Relaxed point defects in Y12Sn5S28 (P1)

Each is one defect in a periodic cell, named by the atoms that it adds and removes. Nearby atoms may have rearranged, and its site needn't be the most stable one. Unless it was free, the lattice is the bulk crystal's, which may come from another functional.

One interstitial Y atom (S56Sn10Y25, charge +3), loosely relaxed in r2SCAN+rVV10:
91
Lattice="4.855 -10.3843 -0.0147 4.8485 -3.1313 -9.9183 14.5452 10.3741 0.0226" pbc="T T T"
Y 5.164 -3.152 -9.908
S 9.13 -10.51 -9.633
Y 9.687 -7.673 -9.617
S 13.997 -0.178 -9.551
Y 14.511 2.556 -9.532
Y 14.965 -7.437 -9.426
S 12.071 -3.034 -9.368
S 10.265 0.074 -9.397
S 7.223 -5.03 -9.282
S 16.796 -5.046 -9.276
S 21.786 -3.066 -9.322
S 19.988 0.059 -9.344
S 12.309 -8.494 -9.153
S 17.209 1.937 -9.189
Y 19.9 2.933 -9.238
Sn 12.196 0.142 -8.005
Sn 21.973 0.186 -7.979
Y 17.364 -0.424 -7.737
S 7.574 -7.837 -7.628
S 9.362 -2.675 -7.575
Y 7.652 -0.485 -7.593
S 12.391 2.511 -7.642
S 18.984 -2.677 -7.503
S 10.368 -6.027 -7.355
S 15.215 4.399 -7.43
S 13.978 -5.898 -7.277
S 5.565 -2.426 -7.313
S 15.246 -2.335 -7.327
S 18.815 4.57 -7.28
Sn 7.409 -3.98 -7.126
Sn 16.974 -3.973 -7.144
Sn 12.213 -7.63 -6.806
Y 12.004 -3.849 -6.779
Sn 17.081 2.8 -6.829
Y 16.846 6.543 -6.686
S 15.326 0.956 -6.372
S 10.421 -9.45 -6.342
S 9.31 1.159 -6.176
S 19.007 1.217 -6.209
S 12.15 -1.169 -6.029
S 21.986 -1.162 -6.025
S 7.403 -5.326 -5.191
Y 14.214 3.173 -5.167
S 12.18 5.008 -5.23
Y 9.418 -7.247 -4.986
Y 5.073 -6.703 -4.787
S 7.53 -1.624 -4.658
Y 9.892 3.481 -4.736
S 4.264 -3.778 -4.628
S 13.969 -3.806 -4.623
Y 14.516 -1.084 -4.583
S 10.302 -3.557 -4.504
S 17.224 -1.687 -4.46
S 12.065 -6.749 -4.354
Y 4.97 -1.006 -4.393
S 16.881 3.636 -4.397
S 15.154 6.876 -4.433
Y 19.867 -0.629 -4.294
S 12.076 1.719 -4.306
S 7.086 -8.546 -4.244
Y 10.016 -0.717 -4.166
Sn 12.178 -3.491 -3.041
Sn 17.082 6.972 -2.986
Y 7.595 -3.696 -2.903
Y 12.58 6.374 -2.9
S 5.286 1.041 -2.681
S 2.643 -1.05 -2.62
S 12.42 -1.133 -2.638
S 15.065 0.826 -2.539
S 9.274 1.219 -2.511
S 14.163 4.149 -2.477
S 9.237 -5.999 -2.421
S 18.881 1.08 -2.399
S 5.65 -5.82 -2.247
Sn 12.203 2.753 -2.153
S 10.592 4.528 -2.248
Sn 7.392 -7.477 -2.09
Y 17.065 -0.816 -1.924
Y 7.135 2.637 -1.681
Y 16.768 2.799 -1.678
S 5.517 -2.613 -1.491
S 15.267 -2.718 -1.396
S 9.344 -2.45 -1.339
S 12.253 -4.962 -1.184
S 14.175 7.866 -1.222
S 17.039 5.491 -1.143
Y 4.706 -0.329 -0.413
Y 14.129 -0.48 -0.263
Y 9.759 -0.039 -0.172
S 12.172 1.423 -0.215
S 2.56 1.477 -0.197

One interstitial Y atom (S56Sn10Y25, charge +2, atomic moments summing to 0.7 μB), loosely relaxed in r2SCAN+rVV10:
91
Lattice="4.855 -10.3843 -0.0147 4.8485 -3.1313 -9.9183 14.5452 10.3741 0.0226" pbc="T T T"
Y 5.151 -3.174 -9.875
S 9.125 -10.506 -9.617
Y 9.684 -7.68 -9.615
S 13.994 -0.181 -9.557
Y 14.533 2.565 -9.537
Y 14.972 -7.437 -9.425
S 12.07 -3.046 -9.37
S 10.276 0.073 -9.387
S 19.986 0.067 -9.353
S 7.253 -5.026 -9.288
S 16.768 -5.026 -9.271
S 21.788 -3.073 -9.314
S 17.216 1.924 -9.302
S 12.313 -8.495 -9.153
Y 19.881 2.941 -9.226
Sn 12.214 0.148 -7.99
Sn 21.95 0.182 -7.97
Y 17.335 -0.377 -7.743
S 7.58 -7.841 -7.62
S 9.365 -2.684 -7.571
Y 7.669 -0.487 -7.601
S 12.388 2.518 -7.65
S 18.968 -2.622 -7.485
S 15.126 4.489 -7.504
S 10.368 -6.033 -7.351
S 13.974 -5.905 -7.279
S 5.596 -2.393 -7.298
S 15.244 -2.343 -7.324
S 18.878 4.657 -7.323
Sn 7.404 -3.988 -7.126
Sn 16.99 -3.964 -7.132
Sn 17.076 2.843 -6.888
Sn 12.214 -7.635 -6.802
Y 12.001 -3.851 -6.782
Y 16.83 6.524 -6.693
S 15.242 0.901 -6.362
S 10.431 -9.453 -6.338
S 9.312 1.156 -6.17
S 19.05 1.164 -6.211
S 7.464 -11.555 -6.049
S 12.125 -1.184 -6.028
S 7.4 -5.329 -5.188
Y 14.254 3.184 -5.202
S 12.186 5.008 -5.224
Y 9.413 -7.255 -4.985
Y 5.045 -6.716 -4.826
Y 9.904 3.478 -4.745
S 4.267 -3.782 -4.628
S 13.963 -3.808 -4.633
S 7.536 -1.624 -4.637
Y 14.505 -1.065 -4.593
S 10.302 -3.563 -4.496
S 12.066 -6.751 -4.352
S 17.212 -1.703 -4.434
Y 4.969 -1.018 -4.392
S 15.146 6.872 -4.433
Y 19.866 -0.631 -4.317
S 12.091 1.729 -4.309
S 16.889 3.674 -4.316
S 7.083 -8.545 -4.245
Y 10.02 -0.718 -4.155
Sn 12.187 -3.49 -3.041
Sn 17.076 6.952 -2.993
Y 7.597 -3.704 -2.898
Y 12.578 6.358 -2.871
S 5.289 1.037 -2.68
S 2.654 -1.065 -2.63
S 12.417 -1.135 -2.63
S 15.065 0.813 -2.506
S 9.266 1.211 -2.506
S 14.173 4.139 -2.499
S 9.235 -6.01 -2.414
S 18.893 1.06 -2.375
S 5.642 -5.826 -2.261
S 10.571 4.508 -2.266
Sn 7.379 -7.484 -2.092
Sn 12.217 2.758 -2.15
Y 17.066 -0.814 -1.923
Y 7.135 2.642 -1.68
Y 16.778 2.817 -1.691
S 5.531 -2.618 -1.483
S 15.27 -2.721 -1.401
S 9.34 -2.451 -1.331
S 12.258 -4.959 -1.182
S 14.175 7.867 -1.215
S 17.035 5.51 -1.118
Y 4.702 -0.335 -0.414
Y 14.149 -0.501 -0.222
Y 9.765 -0.031 -0.161
S 12.181 1.418 -0.216
S 2.553 1.47 -0.198

One interstitial Sn atom (S56Sn11Y24, charge +4), relaxed in r2SCAN+rVV10:
91
Lattice="4.855 -10.3843 -0.0147 4.8485 -3.1313 -9.9183 14.5452 10.3741 0.0226" pbc="T T T"
Y 5.132 -3.156 -9.872
S 9.103 -10.513 -9.622
Y 9.665 -7.669 -9.603
S 13.993 -0.175 -9.532
Y 14.506 2.535 -9.497
Y 14.947 -7.428 -9.429
S 21.737 -3.091 -9.385
S 12.058 -3.023 -9.368
S 10.252 0.084 -9.405
S 7.19 -5.032 -9.276
S 16.8 -5.031 -9.26
S 19.977 0.075 -9.339
S 12.288 -8.488 -9.156
S 17.206 1.973 -9.212
Y 19.886 2.94 -9.18
Sn 12.171 0.139 -7.999
Sn 21.955 0.197 -7.961
Y 17.363 -0.393 -7.801
S 7.555 -7.833 -7.594
S 9.344 -2.67 -7.578
Y 7.633 -0.479 -7.59
S 12.38 2.512 -7.634
S 15.2 4.419 -7.458
S 18.977 -2.638 -7.446
S 10.338 -6.032 -7.343
S 13.965 -5.891 -7.279
S 5.542 -2.422 -7.292
S 15.276 -2.291 -7.287
S 18.781 4.597 -7.289
Sn 7.393 -3.973 -7.122
Sn 16.971 -3.961 -7.131
Sn 12.195 -7.621 -6.807
Y 11.97 -3.854 -6.779
Sn 17.066 2.797 -6.815
Y 16.816 6.521 -6.647
S 15.321 0.974 -6.39
S 10.399 -9.449 -6.343
S 9.291 1.164 -6.173
S 18.994 1.225 -6.218
S 12.129 -1.175 -6.026
S 21.974 -1.18 -6.031
S 7.402 -5.313 -5.182
Y 14.173 3.207 -5.208
S 12.155 5.04 -5.201
Y 9.393 -7.266 -4.963
Y 5.068 -6.658 -4.813
Y 9.878 3.475 -4.743
S 4.259 -3.773 -4.628
S 13.941 -3.807 -4.632
S 7.517 -1.613 -4.649
Y 14.475 -1.097 -4.577
S 10.272 -3.553 -4.498
S 12.048 -6.742 -4.351
Y 4.963 -0.991 -4.393
S 16.865 3.646 -4.406
S 15.157 6.861 -4.398
S 17.192 -1.662 -4.287
Y 19.864 -0.664 -4.305
S 12.099 1.696 -4.312
S 7.013 -8.54 -4.206
Y 10.004 -0.714 -4.154
Sn 12.152 -3.492 -3.049
Sn 17.111 6.986 -2.962
Y 7.568 -3.678 -2.891
Y 12.592 6.362 -2.85
S 5.262 1.067 -2.685
S 12.419 -1.139 -2.624
S 2.631 -1.034 -2.627
S 15.175 0.734 -2.49
S 9.293 1.243 -2.5
S 14.155 4.09 -2.491
S 9.205 -5.978 -2.41
S 18.762 0.938 -2.362
S 5.58 -5.851 -2.24
Sn 12.159 2.737 -2.162
S 10.577 4.536 -2.243
Sn 7.369 -7.458 -2.064
Sn 17.049 -0.852 -1.873
Y 7.133 2.648 -1.681
Y 16.764 2.819 -1.664
S 5.473 -2.615 -1.488
S 15.332 -2.687 -1.437
S 9.332 -2.432 -1.336
S 12.261 -4.939 -1.173
S 14.128 7.945 -1.221
S 16.989 5.507 -1.12
Y 4.691 -0.311 -0.414
Y 14.16 -0.492 -0.23
Y 9.75 -0.03 -0.156
S 12.192 1.398 -0.23
S 2.523 1.472 -0.189

One interstitial Sn atom (S56Sn11Y24, charge +2), relaxed in r2SCAN+rVV10:
91
Lattice="4.855 -10.3843 -0.0147 4.8485 -3.1313 -9.9183 14.5452 10.3741 0.0226" pbc="T T T"
Sn 12.185 -5.584 -9.595
S 14.018 -0.167 -9.588
Y 14.539 2.696 -9.594
S 9.126 -10.55 -9.54
Y 9.6 -7.836 -9.511
S 7.189 -5.05 -9.365
S 19.947 0.046 -9.377
Y 19.816 2.934 -9.409
S 16.912 -5.069 -9.312
S 21.774 -3.056 -9.343
S 12.111 -3.038 -9.343
S 10.329 -0.023 -9.343
Y 15.073 -7.571 -9.25
S 12.337 -8.59 -9.094
S 17.155 1.873 -9.11
Sn 12.303 0.134 -7.964
Sn 21.865 0.125 -7.968
S 7.494 -7.88 -7.666
S 9.327 -2.749 -7.578
Y 17.321 -0.516 -7.561
S 12.427 2.498 -7.621
S 19.026 -2.712 -7.54
Y 7.619 -0.571 -7.543
S 5.52 -2.474 -7.364
S 15.228 -2.458 -7.402
S 15.23 4.359 -7.34
S 18.831 4.479 -7.253
S 10.314 -6.057 -7.241
S 14.004 -5.892 -7.198
Sn 7.325 -4.059 -7.202
Sn 17.04 -4.02 -7.163
Sn 17.07 2.744 -6.773
Y 16.887 6.551 -6.754
Sn 12.219 -7.683 -6.712
Y 11.982 -3.843 -6.604
S 10.4 -9.46 -6.345
S 15.258 0.936 -6.289
S 9.351 1.173 -6.214
S 19.001 1.148 -6.148
S 12.249 -1.158 -5.973
S 21.897 -1.155 -5.972
S 7.385 -5.407 -5.253
S 12.206 5.034 -5.187
Y 14.276 3.184 -4.976
Y 9.407 -7.296 -4.909
Y 5.056 -6.85 -4.733
S 7.531 -1.601 -4.672
S 17.198 -1.633 -4.664
S 4.301 -3.785 -4.591
S 13.963 -3.769 -4.595
Y 9.936 3.538 -4.65
Y 4.905 -1.029 -4.469
S 15.158 6.828 -4.493
S 10.307 -3.501 -4.397
Y 14.639 -0.991 -4.352
S 12.069 -6.715 -4.328
S 16.915 3.637 -4.327
S 7.145 -8.607 -4.223
Y 19.697 -0.706 -4.152
Y 10.054 -0.637 -4.24
S 12.032 1.802 -4.219
Y 7.627 -3.778 -3.078
Sn 12.258 -3.409 -2.952
Sn 17.024 6.905 -3.017
Y 12.433 6.672 -2.904
S 5.328 0.997 -2.684
S 2.699 -1.105 -2.636
S 12.289 -1.053 -2.564
S 14.997 1.016 -2.622
S 9.204 1.18 -2.514
S 18.918 1.186 -2.475
S 9.241 -6.044 -2.396
S 14.114 4.39 -2.399
S 5.704 -5.773 -2.249
S 10.571 4.572 -2.195
Sn 7.353 -7.508 -2.083
Sn 12.294 2.877 -2.067
Y 16.831 2.635 -1.654
Y 7.134 2.67 -1.694
S 5.518 -2.622 -1.483
S 15.2 -2.627 -1.491
S 9.324 -2.533 -1.269
S 14.174 7.912 -1.326
S 12.218 -4.964 -1.163
S 17.082 5.416 -1.169
Y 4.514 -0.273 -0.467
Y 14.4 -0.355 -0.364
Y 9.969 0.042 -0.205
S 2.437 1.474 -0.173
S 12.271 1.469 -0.177
Y 14.622 10.31 -0.152

One interstitial Sn atom (S56Sn11Y24, charge +3, atomic moments summing to 0.7 μB), relaxed in r2SCAN+rVV10:
91
Lattice="4.855 -10.3843 -0.0147 4.8485 -3.1313 -9.9183 14.5452 10.3741 0.0226" pbc="T T T"
Y 5.126 -3.176 -9.851
S 9.104 -10.514 -9.609
Y 9.663 -7.677 -9.598
S 13.994 -0.173 -9.539
Y 14.521 2.553 -9.506
Y 14.954 -7.435 -9.428
S 21.744 -3.095 -9.373
S 12.061 -3.031 -9.367
S 10.264 0.077 -9.396
S 19.97 0.078 -9.353
S 7.218 -5.026 -9.285
S 16.781 -5.02 -9.26
S 17.207 1.949 -9.322
S 12.293 -8.49 -9.15
Y 19.864 2.946 -9.177
Sn 12.191 0.148 -7.988
Sn 21.931 0.19 -7.964
Y 17.323 -0.351 -7.793
S 7.553 -7.838 -7.597
S 9.345 -2.679 -7.572
Y 7.648 -0.479 -7.595
S 12.375 2.52 -7.646
S 15.106 4.505 -7.516
S 18.956 -2.587 -7.432
S 10.34 -6.036 -7.337
S 13.963 -5.898 -7.279
S 5.575 -2.389 -7.29
S 15.267 -2.312 -7.289
S 18.848 4.677 -7.326
Sn 7.387 -3.981 -7.122
Sn 16.986 -3.961 -7.123
Sn 17.058 2.836 -6.867
Sn 12.196 -7.628 -6.796
Y 11.976 -3.855 -6.78
Y 16.806 6.502 -6.658
S 15.238 0.912 -6.354
S 10.407 -9.448 -6.336
S 9.298 1.161 -6.167
S 19.029 1.163 -6.209
S 12.11 -1.184 -6.027
S 21.997 -1.196 -6.039
S 7.392 -5.318 -5.179
Y 14.223 3.212 -5.223
S 12.168 5.036 -5.196
Y 9.389 -7.266 -4.963
Y 5.038 -6.681 -4.847
Y 9.89 3.478 -4.75
S 4.254 -3.774 -4.627
S 13.942 -3.807 -4.638
S 7.52 -1.614 -4.63
Y 14.468 -1.074 -4.587
S 10.279 -3.557 -4.496
Y 4.961 -1.001 -4.388
S 15.143 6.853 -4.408
S 12.052 -6.747 -4.346
S 17.184 -1.68 -4.28
Y 19.867 -0.662 -4.337
S 12.112 1.712 -4.305
S 16.877 3.681 -4.318
S 7.016 -8.543 -4.211
Y 10.009 -0.717 -4.147
Sn 12.164 -3.488 -3.051
Sn 17.089 6.972 -2.974
Y 7.568 -3.688 -2.887
Y 12.58 6.349 -2.827
S 5.268 1.06 -2.679
S 12.413 -1.136 -2.617
S 2.637 -1.047 -2.635
S 15.171 0.736 -2.459
S 9.284 1.226 -2.494
S 14.164 4.096 -2.503
S 9.206 -5.986 -2.404
S 5.576 -5.856 -2.254
S 18.78 0.929 -2.348
S 10.552 4.521 -2.261
Sn 7.36 -7.463 -2.069
Sn 12.176 2.753 -2.15
Sn 17.049 -0.846 -1.88
Y 7.139 2.647 -1.678
Y 16.781 2.847 -1.678
S 5.492 -2.619 -1.475
S 15.319 -2.686 -1.431
S 9.328 -2.441 -1.326
S 12.264 -4.938 -1.175
S 14.129 7.935 -1.219
S 16.989 5.531 -1.1
Y 4.688 -0.319 -0.411
Y 14.17 -0.502 -0.19
S 12.196 1.398 -0.226
S 2.518 1.468 -0.193
Y 9.758 -0.033 -0.147

One interstitial Sn atom (S56Sn11Y24, charge +1, atomic moments summing to 0.7 μB), loosely relaxed in r2SCAN+rVV10:
91
Lattice="4.855 -10.3843 -0.0147 4.8485 -3.1313 -9.9183 14.5452 10.3741 0.0226" pbc="T T T"
Sn 12.184 -5.593 -9.581
S 14.022 -0.158 -9.577
Y 14.534 2.694 -9.598
S 9.121 -10.55 -9.548
Y 9.619 -7.822 -9.503
S 7.179 -5.041 -9.365
S 10.336 -0.025 -9.363
S 19.957 0.044 -9.365
Y 19.82 2.931 -9.41
S 16.941 -5.064 -9.322
S 21.775 -3.068 -9.341
S 12.117 -3.035 -9.336
S 12.332 -8.625 -9.188
Y 15.049 -7.576 -9.229
S 17.156 1.869 -9.109
Sn 12.288 0.13 -7.959
Sn 21.883 0.132 -7.953
S 7.48 -7.872 -7.67
S 9.323 -2.699 -7.57
Y 17.334 -0.523 -7.564
S 12.439 2.494 -7.617
S 19.021 -2.725 -7.532
Y 7.59 -0.536 -7.538
S 5.522 -2.495 -7.365
S 15.252 -2.43 -7.399
S 10.226 -5.987 -7.269
S 15.231 4.353 -7.337
S 18.829 4.473 -7.253
S 14.089 -5.815 -7.235
Sn 7.356 -4.055 -7.198
Sn 17.023 -4.036 -7.165
Sn 17.072 2.741 -6.771
Y 16.88 6.55 -6.754
Sn 12.212 -7.663 -6.742
Y 11.976 -3.871 -6.611
S 10.316 -9.506 -6.345
S 15.271 0.934 -6.281
S 9.416 1.118 -6.236
S 19.003 1.145 -6.142
S 12.281 -1.181 -5.978
S 21.868 -1.171 -5.972
S 7.379 -5.404 -5.246
S 12.208 5.03 -5.18
Y 14.27 3.178 -4.976
Y 9.437 -7.292 -4.925
Y 5.064 -6.85 -4.734
S 7.52 -1.605 -4.657
Y 9.908 3.524 -4.689
S 4.285 -3.785 -4.602
S 13.969 -3.769 -4.592
S 17.203 -1.632 -4.649
Y 4.895 -1.015 -4.472
S 15.153 6.822 -4.482
S 10.297 -3.494 -4.404
S 12.072 -6.658 -4.252
Y 14.638 -1 -4.347
Y 10.06 -0.634 -4.271
S 16.913 3.631 -4.323
S 7.152 -8.593 -4.21
S 12.033 1.801 -4.223
Y 19.699 -0.706 -4.146
Y 7.625 -3.774 -3.067
Sn 12.245 -3.432 -2.961
Sn 17.027 6.907 -3.012
Y 12.435 6.664 -2.904
S 5.332 0.997 -2.667
S 2.689 -1.103 -2.631
S 12.297 -1.068 -2.572
S 15.004 1.01 -2.618
S 9.216 1.162 -2.504
S 18.905 1.175 -2.471
S 9.244 -6.04 -2.41
S 14.112 4.378 -2.392
S 5.682 -5.777 -2.263
S 10.563 4.567 -2.211
Sn 7.358 -7.486 -2.066
Sn 12.279 2.872 -2.073
Y 7.151 2.69 -1.705
Y 16.83 2.639 -1.649
S 5.512 -2.618 -1.493
S 15.22 -2.626 -1.484
S 9.329 -2.54 -1.258
S 14.166 7.908 -1.318
S 17.086 5.418 -1.164
S 12.212 -4.943 -1.135
Y 4.528 -0.269 -0.453
Y 14.399 -0.358 -0.361
Y 9.966 0.029 -0.198
S 2.437 1.465 -0.175
S 12.273 1.466 -0.18
Y 14.629 10.308 -0.145

S in place of one Y atom (S57Sn10Y23, charge +1), loosely relaxed in r2SCAN+rVV10:
90
Lattice="4.855 -10.3843 -0.0147 4.8485 -3.1313 -9.9183 14.5452 10.3741 0.0226" pbc="T T T"
S 9.088 -10.38 -9.624
Y 9.553 -7.51 -9.554
Y 14.5 2.645 -9.553
S 14.014 -0.141 -9.547
Y 14.944 -7.474 -9.429
S 16.912 -5.069 -9.35
S 21.723 -3.169 -9.415
S 12.07 -3.035 -9.381
S 10.264 0.037 -9.425
S 7.48 -5.231 -9.289
S 19.983 0.058 -9.256
Y 19.888 2.919 -9.183
S 12.234 -8.464 -9.149
S 17.201 1.902 -9.094
Sn 12.196 0.147 -8.019
Sn 7.463 -10.167 -7.937
S 19.14 -2.743 -7.657
Y 7.533 -0.533 -7.665
S 12.354 2.516 -7.684
S 9.321 -2.659 -7.554
Y 17.4 -0.504 -7.613
S 7.479 -7.833 -7.502
S 15.321 -2.43 -7.39
S 10.37 -6.035 -7.256
S 13.968 -5.885 -7.292
S 5.514 -2.431 -7.28
S 15.251 4.356 -7.265
S 18.796 4.559 -7.277
Sn 7.323 -3.99 -7.248
Sn 17.113 -4.027 -7.209
Sn 12.201 -7.64 -6.79
Y 12.006 -3.815 -6.8
Sn 17.082 2.741 -6.742
Y 16.9 6.532 -6.632
S 10.384 -9.449 -6.307
S 15.288 0.951 -6.335
S 9.285 1.158 -6.216
S 19.009 1.203 -6.085
S 21.966 -1.174 -5.987
S 12.255 -1.138 -6.02
S 7.475 -5.253 -5.209
S 12.265 5.011 -5.24
Y 9.388 -7.28 -4.881
Y 14.314 3.145 -4.915
Y 5.176 -6.616 -4.807
Y 9.913 3.538 -4.777
S 17.274 -1.633 -4.707
S 4.304 -3.788 -4.615
S 14.05 -3.773 -4.631
S 7.569 -1.586 -4.579
S 10.362 -3.528 -4.5
Y 14.654 -1.008 -4.486
Y 5.007 -1.038 -4.405
S 15.206 6.864 -4.384
S 12.083 -6.746 -4.325
S 12.033 1.808 -4.277
S 17.008 3.59 -4.267
Y 10.048 -0.69 -4.221
Y 19.829 -0.719 -4.226
S 6.993 -8.531 -4.105
Sn 12.25 -3.488 -3.052
Sn 2.619 -3.38 -2.969
Y 12.322 6.637 -2.998
Y 7.578 -3.676 -2.875
S 12.428 -1.113 -2.673
S 15.012 1.043 -2.685
S 5.272 1.083 -2.706
S 2.659 -1.038 -2.638
S 9.277 1.177 -2.499
S 9.195 -5.974 -2.37
S 14.066 4.381 -2.363
S 10.533 4.565 -2.258
S 5.61 -5.811 -2.217
S 18.538 0.669 -2.182
Sn 12.204 2.843 -2.105
Sn 7.357 -7.469 -1.932
Y 7.179 2.624 -1.682
Y 16.705 2.794 -1.59
S 5.486 -2.552 -1.52
S 15.321 -2.654 -1.397
S 9.343 -2.469 -1.301
S 12.241 -4.962 -1.195
S 14.074 7.959 -1.223
S 16.97 5.499 -1.125
Y 14.208 -0.426 -0.551
S 18.681 -0.467 -0.488
Y 4.617 -0.241 -0.408
Y 9.79 -0.056 -0.169
S 2.326 1.358 -0.188
S 12.186 1.458 -0.2

S in place of one Y atom (S57Sn10Y23, charge +3), loosely relaxed in r2SCAN+rVV10:
90
Lattice="4.855 -10.3843 -0.0147 4.8485 -3.1313 -9.9183 14.5452 10.3741 0.0226" pbc="T T T"
S 11.853 -3.885 -9.703
S 13.801 -0.518 -9.684
S 9.004 -10.534 -9.556
S 19.858 0.159 -9.364
Y 9.712 -7.838 -9.339
Y 15.085 -7.483 -9.32
S 7.101 -4.943 -9.317
S 21.666 -3.061 -9.265
S 10.295 -0.027 -9.344
Y 19.888 3.089 -9.332
S 16.764 -5.051 -9.227
S 17.218 1.898 -9.198
S 12.386 -8.495 -9.105
Sn 12.31 0.215 -7.99
Sn 21.781 0.184 -7.953
S 7.492 -7.833 -7.586
S 9.324 -2.712 -7.598
Y 7.695 -0.493 -7.589
Y 17.265 -0.462 -7.571
S 12.291 2.526 -7.513
S 15.201 4.521 -7.476
S 18.899 -2.687 -7.401
S 15.073 -2.42 -7.384
S 10.325 -6.038 -7.281
S 5.503 -2.364 -7.315
S 18.803 4.58 -7.252
S 13.979 -5.914 -7.203
Sn 7.308 -3.96 -7.139
Sn 16.869 -3.968 -7.097
Sn 16.989 2.861 -6.904
Sn 12.219 -7.63 -6.772
Y 16.857 6.57 -6.676
Y 12.01 -3.975 -6.61
S 10.378 -9.4 -6.47
S 15.205 0.964 -6.388
S 18.906 1.24 -6.172
S 12.122 -1.239 -6.085
S 9.298 1.171 -6.137
S 21.803 -1.096 -5.962
Y 14.146 3.272 -5.333
S 7.341 -5.325 -5.202
S 12.078 5.036 -5.163
Y 9.335 -7.28 -4.981
Y 4.961 -6.709 -4.712
S 7.502 -1.569 -4.625
S 17.111 -1.59 -4.571
Y 4.887 -0.984 -4.601
Y 14.484 -1.041 -4.585
Y 9.858 3.466 -4.632
S 13.916 -3.804 -4.477
S 4.27 -3.734 -4.507
S 10.254 -3.541 -4.495
S 12.011 -6.685 -4.38
S 16.796 3.673 -4.446
S 15.118 6.913 -4.438
S 12.061 1.767 -4.277
S 7.016 -8.482 -4.169
Y 10.037 -0.667 -4.198
Y 19.635 -0.575 -4.138
Y 7.727 -3.682 -2.969
Y 12.674 6.62 -2.999
Sn 12.059 -3.467 -2.918
Sn 16.981 6.977 -2.946
S 5.261 0.996 -2.766
S 2.752 -1.052 -2.652
S 12.445 -1.128 -2.585
S 9.201 1.237 -2.561
S 14.246 4.245 -2.568
S 9.274 -6.027 -2.414
S 15.039 0.767 -2.4
S 18.784 1.255 -2.445
S 5.696 -5.571 -2.171
Sn 13.025 2.237 -2.142
S 10.911 4.501 -2.087
Sn 7.312 -7.363 -2.046
Y 7.027 2.691 -1.752
Y 16.744 2.779 -1.683
S 9.517 -2.541 -1.368
S 14.18 7.981 -1.305
S 15.48 -2.884 -1.248
S 12.399 -4.998 -1.137
S 17.146 5.527 -1.083
S 6.116 -2.352 -0.824
Y 4.387 -0.206 -0.483
S 10.22 5.657 -0.535
S 7.192 -8.822 -0.198
Y 9.826 -0.07 -0.247
Y 19.377 0.033 -0.092
S 12.199 1.373 -0.116
Y 14.281 -0.575 -0.042

S in place of one Y atom (S57Sn10Y23, charge -1), relaxed in r2SCAN+rVV10:
90
Lattice="4.855 -10.3843 -0.0147 4.8485 -3.1313 -9.9183 14.5452 10.3741 0.0226" pbc="T T T"
S 9.084 -10.244 -9.551
S 14.013 -0.155 -9.577
Y 14.545 2.649 -9.561
Y 9.546 -7.464 -9.535
Y 14.964 -7.477 -9.389
S 12.072 -3.022 -9.35
S 21.661 -2.851 -9.396
S 10.27 0.04 -9.4
Y 19.892 3.046 -9.391
S 7.475 -5.19 -9.313
S 16.911 -5.086 -9.326
S 19.917 0.184 -9.219
S 12.242 -8.455 -9.12
S 17.203 1.904 -9.102
Sn 12.225 0.123 -8.022
Sn 21.944 0.262 -7.881
S 19.115 -2.743 -7.688
S 12.386 2.492 -7.672
Y 7.489 -0.526 -7.649
Y 17.447 -0.488 -7.605
S 7.44 -7.768 -7.499
S 9.28 -2.66 -7.542
S 15.304 -2.435 -7.401
S 13.954 -5.9 -7.269
S 15.287 4.355 -7.323
S 18.826 4.545 -7.277
S 10.363 -6.022 -7.22
Sn 7.28 -4.004 -7.236
Sn 17.106 -4.014 -7.191
S 5.476 -2.424 -7.208
Sn 12.178 -7.652 -6.76
Y 11.993 -3.823 -6.78
Sn 17.12 2.742 -6.741
Y 16.976 6.622 -6.73
S 15.293 0.913 -6.355
S 10.383 -9.451 -6.268
S 9.276 1.152 -6.213
S 12.244 -1.155 -6.017
S 18.975 1.172 -5.979
S 21.901 -1.103 -5.931
S 12.23 4.979 -5.253
S 7.429 -5.241 -5.187
Y 14.291 3.113 -5.015
Y 9.328 -7.297 -4.886
Y 5.099 -6.591 -4.747
S 17.234 -1.704 -4.722
Y 9.889 3.539 -4.743
S 15.16 6.782 -4.652
S 13.989 -3.812 -4.642
S 7.559 -1.578 -4.554
S 4.147 -3.817 -4.51
S 10.327 -3.523 -4.483
Y 14.658 -1.056 -4.48
Y 4.951 -1.132 -4.388
S 12.056 -6.758 -4.305
S 11.995 1.768 -4.309
S 16.933 3.556 -4.287
Y 10.044 -0.683 -4.229
S 6.979 -8.495 -4.089
Y 19.705 -0.786 -4.026
Sn 12.22 -3.502 -3.039
Y 12.479 6.573 -2.962
Y 7.598 -3.673 -2.855
Sn 16.795 6.967 -2.912
S 2.7 -1.073 -2.657
S 12.415 -1.137 -2.663
S 14.996 0.955 -2.695
S 5.26 1.05 -2.705
S 9.248 1.163 -2.495
S 9.215 -5.995 -2.362
S 14.113 4.231 -2.444
S 5.66 -5.739 -2.184
S 18.587 0.907 -2.204
S 10.586 4.535 -2.248
Sn 12.226 2.771 -2.132
Sn 7.333 -7.451 -1.927
Y 7.135 2.611 -1.681
S 14.394 7.678 -1.583
S 5.578 -2.514 -1.47
Y 16.655 2.724 -1.545
S 15.36 -2.69 -1.415
S 9.357 -2.484 -1.257
S 12.252 -4.976 -1.183
S 17.099 5.402 -1.162
Y 14.263 -0.468 -0.535
Y 4.611 -0.254 -0.41
S 18.734 0.151 -0.297
Y 9.799 -0.055 -0.159
S 2.35 1.382 -0.172
S 12.204 1.425 -0.202
